Relaxed surfaces of RuNbO4 (C2/m)

Miller indices refer to the conventional cell with roughly a = 9.4 Å, b = 6.0 Å, c = 4.7 Å, beta = 90.4°. A slab's termination, or an adsorbate's site, needn't be the most stable one. Unless it was free, the lattice is the bulk crystal's, which may come from another functional.

A (201) slab with O added as an adsorbate (8 Nb, 33 O and 8 Ru atoms, net moment 3.1 μB), relaxed in RPBE with the first 34 atoms held:
49
Lattice="6.1566 0 0 3.0783 6.7287 0 0 0 27.5383" pbc="T T F"
O 4.631 3.349 6.21
O 7.682 3.349 6.21
O 3.078 5.35 7.325
O 3.078 1.26 7.384
O 6.157 1.358 7.36
Nb 3.078 3.249 7.35
Nb 6.157 3.448 7.394
O 6.157 5.433 7.405
Ru 4.525 6.715 7.468
Ru 7.788 6.715 7.468
O 1.566 3.353 8.79
O 4.59 3.353 8.79
O 4.551 6.707 9.522
O 7.762 6.707 9.522
Nb 6.157 6.658 10.635
O 3.078 1.948 10.773
Ru 1.611 3.347 10.828
Ru 4.546 3.347 10.828
O 6.157 4.65 10.783
O 6.157 2.044 10.873
O 3.078 4.746 10.883
Nb 6.157 0.035 11.021
O 4.684 6.715 12.134
O 7.629 6.715 12.134
O 1.606 3.337 12.904
O 4.551 3.337 12.904
Nb 6.157 3.288 14.017
O 6.157 1.279 14.165
O 6.157 5.306 14.155
Ru 4.689 6.705 14.21
Ru 7.624 6.705 14.21
O 3.078 1.376 14.266
O 3.078 5.403 14.255
Nb 3.078 3.394 14.403
O 4.648 3.345 15.469
O 7.584 3.339 15.528
O 4.681 6.717 16.235
O 7.706 6.685 16.236
Ru 1.536 3.338 17.495
O 6.144 2.025 17.637
O 3.089 2.051 17.63
O 3.098 4.628 17.606
Nb 5.98 0.006 17.656
O 6.154 4.649 17.663
Nb 5.985 6.671 17.691
Ru 4.599 3.34 17.941
O 4.527 6.699 18.84
O 7.633 6.707 18.843
O 4.618 3.339 19.649

A (201) slab (8 Nb, 32 O and 8 Ru atoms, net moment 0.2 μB), relaxed in RPBE with the first 34 atoms held:
48
Lattice="6.1566 0 0 3.0783 6.7287 0 0 0 27.5383" pbc="T T F"
O 4.631 3.349 6.21
O 7.682 3.349 6.21
O 3.078 5.35 7.325
O 3.078 1.26 7.384
O 6.157 1.358 7.36
Nb 3.078 3.249 7.35
Nb 6.157 3.448 7.394
O 6.157 5.433 7.405
Ru 4.525 6.715 7.468
Ru 7.788 6.715 7.468
O 1.566 3.353 8.79
O 4.59 3.353 8.79
O 4.551 6.707 9.522
O 7.762 6.707 9.522
Nb 6.157 6.658 10.635
O 3.078 1.948 10.773
Ru 1.611 3.347 10.828
Ru 4.546 3.347 10.828
O 6.157 4.65 10.783
O 6.157 2.044 10.873
O 3.078 4.746 10.883
Nb 6.157 0.035 11.021
O 4.684 6.715 12.134
O 7.629 6.715 12.134
O 1.606 3.337 12.904
O 4.551 3.337 12.904
Nb 6.157 3.288 14.017
O 6.157 1.279 14.165
O 6.157 5.306 14.155
Ru 4.689 6.705 14.21
Ru 7.624 6.705 14.21
O 3.078 1.376 14.266
O 3.078 5.403 14.255
Nb 3.078 3.394 14.403
O 4.664 3.346 15.479
O 7.612 3.343 15.544
O 4.676 6.714 16.247
O 7.696 6.686 16.252
Ru 7.621 3.339 17.554
Nb 2.904 0.058 17.707
O 6.16 1.96 17.697
O 3.105 2.06 17.683
Ru 4.706 3.338 17.654
O 3.108 4.624 17.663
O 6.16 4.709 17.728
Nb 9.055 6.622 17.68
O 4.524 6.701 18.866
O 7.624 6.704 18.87

A (201) slab with Cl added as an adsorbate (1 Cl, 8 Nb, 32 O and 8 Ru atoms, net moment 2.8 μB), relaxed in RPBE with the first 34 atoms held:
49
Lattice="6.1566 0 0 3.0783 6.7287 0 0 0 27.5383" pbc="T T F"
O 4.631 3.349 6.21
O 7.682 3.349 6.21
O 3.078 5.35 7.325
O 3.078 1.26 7.384
O 6.157 1.358 7.36
Nb 3.078 3.249 7.35
Nb 6.157 3.448 7.394
O 6.157 5.433 7.405
Ru 4.525 6.715 7.468
Ru 7.788 6.715 7.468
O 1.566 3.353 8.79
O 4.59 3.353 8.79
O 4.551 6.707 9.522
O 7.762 6.707 9.522
Nb 6.157 6.658 10.635
O 3.078 1.948 10.773
Ru 1.611 3.347 10.828
Ru 4.546 3.347 10.828
O 6.157 4.65 10.783
O 6.157 2.044 10.873
O 3.078 4.746 10.883
Nb 6.157 0.035 11.021
O 4.684 6.715 12.134
O 7.629 6.715 12.134
O 1.606 3.337 12.904
O 4.551 3.337 12.904
Nb 6.157 3.288 14.017
O 6.157 1.279 14.165
O 6.157 5.306 14.155
Ru 4.689 6.705 14.21
Ru 7.624 6.705 14.21
O 3.078 1.376 14.266
O 3.078 5.403 14.255
Nb 3.078 3.394 14.403
O 4.669 3.344 15.505
O 7.645 3.344 15.507
O 4.644 6.703 16.229
O 7.664 6.708 16.228
O 6.156 1.884 17.382
O 6.157 4.793 17.413
Ru 4.871 3.339 17.598
Ru 7.442 3.339 17.599
Nb 3.091 6.49 17.631
Nb 3.09 0.195 17.655
O 3.077 2.113 17.715
O 3.076 4.574 17.691
O 4.609 6.709 18.783
O 7.713 6.7 18.782
Cl 6.147 3.323 19.714
